Relaxed crystal structures

Cu2Zn4Si2O9 (Cmc21), relaxed in r2SCAN:
{"group": "Cmc2_1", "cell": {"a": 9.788, "b": 17.377, "c": 5.189}, "sites": [["Cu", "4a", 0, 0.1544, 0.34], ["Cu", "4a", 0, 0.1502, 0.844], ["Zn", "8b", 0.1947, 0.0496, 0.155], ["Zn", "8b", 0.3265, 0.2217, 0.1473], ["Si", "8b", 0.3391, 0.1188, 0.6515], ["O", "8b", 0.3024, 0.1257, 0.9574], ["O", "8b", 0.2487, 0.0504, 0.5193], ["O", "8b", 0.3028, 0.2007, 0.5131], ["O", "4a", 0, 0.5999, 0.609], ["O", "4a", 0, 0.076, 0.0993], ["O", "4a", 0, 0.2268, 0.5961]]}

Cu2ZnSiO4 (C2/c), relaxed in r2SCAN:
{"group": "C2/c", "cell": {"a": 11.674, "b": 5.944, "c": 4.864, "beta": 104.81}, "sites": [["Cu", "8f", 0.2483, 0.1328, 0.7333], ["Zn", "4e", 0, 0.6161, 0.25], ["Si", "4e", 0, 0.1207, 0.25], ["O", "8f", 0.0836, 0.097, 0.6167], ["O", "8f", 0.0895, 0.665, 0.6657]]}

Cu2ZnSiO4 (C2/m), relaxed in r2SCAN:
{"group": "C2/m", "cell": {"a": 11.363, "b": 2.816, "c": 5.221, "beta": 98.05}, "sites": [["Cu", "4i", 0.2477, 0, 0.7837], ["Zn", "2d", 0, 0.5, 0.5], ["Si", "2a", 0, 0, 0], ["O", "4i", 0.0835, 0, 0.7407], ["O", "4i", 0.5866, 0, 0.1591]]}
